Relaxed surfaces of Th2Al7Ta4 (R-3m)

Miller indices refer to the conventional cell with roughly a = 5.3 Å, c = 29.8 Å. A slab's termination, or an adsorbate's site, needn't be the most stable one. Unless it was free, the lattice is the bulk crystal's, which may come from another functional.

A (0001) slab (14 Al, 8 Ta and 4 Th atoms), relaxed in r2SCAN:
26
Lattice="5.3046 0 0 0 9.1878 0 0 0 25.5499" pbc="T T F"
Al 0 9.172 8.053
Th 2.652 1.541 8.442
Th 0 6.135 8.496
Al 0 1.533 10.362
Al 1.328 3.824 10.363
Al 3.976 3.824 10.363
Al 2.652 6.121 10.364
Al 1.326 8.425 10.381
Al 3.978 8.425 10.381
Ta 2.652 1.552 11.492
Ta 0 6.104 11.487
Ta 0 0.009 12.784
Ta 0 3.053 12.766
Ta 2.652 4.589 12.757
Ta 2.652 7.661 12.793
Ta 2.652 1.51 14.058
Ta 0 6.147 14.063
Al 0 1.53 15.188
Al 1.326 3.825 15.169
Al 3.978 3.825 15.169
Al 2.652 6.13 15.186
Al 1.328 8.426 15.187
Al 3.976 8.426 15.187
Th 2.652 1.522 17.108
Th 0 6.115 17.054
Al 0 3.078 17.497

A (0001) slab with H added as an adsorbate (28 Al, 1 H, 16 Ta and 8 Th atoms), relaxed in r2SCAN with the first 30 atoms held:
53
Lattice="5.3046 9.1878 0 -5.3046 9.1878 0 0 0 25.5499" pbc="T T F"
Al 0 9.172 6.803
Al 0 18.36 6.803
Th 0 6.135 7.246
Th -2.652 10.728 7.192
Th 2.652 10.728 7.192
Th 0 15.323 7.246
Al 0 1.533 9.112
Al -1.328 3.824 9.113
Al 1.328 3.824 9.113
Al -2.652 6.121 9.114
Al 2.652 6.121 9.114
Al -3.978 8.425 9.131
Al -1.326 8.425 9.131
Al 1.326 8.425 9.131
Al 3.978 8.425 9.131
Al 0 10.721 9.112
Al -1.328 13.012 9.113
Al 1.328 13.012 9.113
Ta 0 6.104 10.237
Ta -2.652 10.74 10.242
Ta 2.652 10.74 10.242
Ta 0 15.291 10.237
Ta 0 0.009 11.534
Ta 0 3.053 11.516
Ta -2.652 7.661 11.543
Ta 2.652 7.661 11.543
Ta 0 9.197 11.534
Ta 0 12.241 11.516
Ta -2.652 13.777 11.507
Ta 2.652 13.777 11.507
Ta -0.019 6.132 12.797
Ta -2.638 10.707 12.797
Ta 2.664 10.683 12.817
Ta -0.011 15.352 12.82
Al 0.013 1.539 13.919
Al -1.333 3.818 13.925
Al 1.326 3.822 13.917
Al -2.662 6.13 13.935
Al 2.635 6.118 13.918
Al -3.959 8.429 13.919
Al -1.33 8.425 13.934
Al 1.31 8.416 13.921
Al 3.975 8.425 13.903
Al 0.006 10.722 13.944
Al -1.319 13.017 13.924
Al 1.325 13.015 13.928
Th 0.011 6.115 15.793
H 3.983 8.396 15.781
Th -0.075 15.393 15.815
Th 2.696 10.6 15.869
Th -2.643 10.713 15.853
Al -0.003 3.071 16.24
Al 0.022 12.277 16.251

A (0001) slab with H added as an adsorbate (28 Al, 1 H, 16 Ta and 8 Th atoms), relaxed in r2SCAN with the first 30 atoms held:
53
Lattice="5.3046 9.1878 0 -5.3046 9.1878 0 0 0 25.5499" pbc="T T F"
Al 0 9.172 6.803
Al 0 18.36 6.803
Th 0 6.135 7.246
Th -2.652 10.728 7.192
Th 2.652 10.728 7.192
Th 0 15.323 7.246
Al 0 1.533 9.112
Al -1.328 3.824 9.113
Al 1.328 3.824 9.113
Al -2.652 6.121 9.114
Al 2.652 6.121 9.114
Al -3.978 8.425 9.131
Al -1.326 8.425 9.131
Al 1.326 8.425 9.131
Al 3.978 8.425 9.131
Al 0 10.721 9.112
Al -1.328 13.012 9.113
Al 1.328 13.012 9.113
Ta 0 6.104 10.237
Ta -2.652 10.74 10.242
Ta 2.652 10.74 10.242
Ta 0 15.291 10.237
Ta 0 0.009 11.534
Ta 0 3.053 11.516
Ta -2.652 7.661 11.543
Ta 2.652 7.661 11.543
Ta 0 9.197 11.534
Ta 0 12.241 11.516
Ta -2.652 13.777 11.507
Ta 2.652 13.777 11.507
Ta 0.029 6.145 12.828
Ta -2.652 10.68 12.802
Ta 2.652 10.716 12.8
Ta -0.029 15.333 12.828
Al 2.652 6.121 13.848
Al 0 1.528 13.941
Al -1.324 3.841 13.939
Al 1.326 3.804 13.893
Al -2.652 6.138 13.911
Al 1.332 8.443 13.918
Al 3.973 8.443 13.918
Al 0 10.716 13.941
Al -1.326 12.991 13.893
Al 1.324 13.029 13.939
Al -3.979 8.411 13.95
Al -1.326 8.411 13.95
Th 0.222 6.125 15.832
H 2.652 6.071 15.766
Th 2.652 10.687 15.848
Th -0.222 15.313 15.832
Th -2.652 10.737 15.859
Al -0.005 3.084 16.242
Al 0.005 12.272 16.242

A (0001) slab with H added as an adsorbate (28 Al, 1 H, 16 Ta and 8 Th atoms), relaxed in r2SCAN with the first 30 atoms held:
53
Lattice="5.3046 9.1878 0 -5.3046 9.1878 0 0 0 25.5499" pbc="T T F"
Al 0 9.172 6.803
Al 0 18.36 6.803
Th 0 6.135 7.246
Th -2.652 10.728 7.192
Th 2.652 10.728 7.192
Th 0 15.323 7.246
Al 0 1.533 9.112
Al -1.328 3.824 9.113
Al 1.328 3.824 9.113
Al -2.652 6.121 9.114
Al 2.652 6.121 9.114
Al -3.978 8.425 9.131
Al -1.326 8.425 9.131
Al 1.326 8.425 9.131
Al 3.978 8.425 9.131
Al 0 10.721 9.112
Al -1.328 13.012 9.113
Al 1.328 13.012 9.113
Ta 0 6.104 10.237
Ta -2.652 10.74 10.242
Ta 2.652 10.74 10.242
Ta 0 15.291 10.237
Ta 0 0.009 11.534
Ta 0 3.053 11.516
Ta -2.652 7.661 11.543
Ta 2.652 7.661 11.543
Ta 0 9.197 11.534
Ta 0 12.241 11.516
Ta -2.652 13.777 11.507
Ta 2.652 13.777 11.507
Ta -0.002 6.136 12.812
Ta -2.669 10.704 12.796
Ta 2.651 10.705 12.807
Ta -0.002 15.334 12.808
Al -1.345 3.834 13.882
Al -2.661 6.13 13.919
Al 2.645 6.134 13.938
Al -3.973 8.429 13.924
Al -1.328 8.423 13.917
Al 1.328 8.425 13.941
Al 3.97 8.43 13.937
Al 0.003 10.719 13.924
Al -1.328 13.014 13.909
Al 1.321 13.019 13.907
Al -0.005 1.531 13.963
Al 1.324 3.826 13.951
Th -0.064 6.135 15.8
Th 0.023 15.314 15.793
Th -2.636 10.693 15.868
Th 2.621 10.743 15.852
Al -0.011 12.289 16.223
Al 0.007 3.072 16.324
H 1.162 2.297 17.355
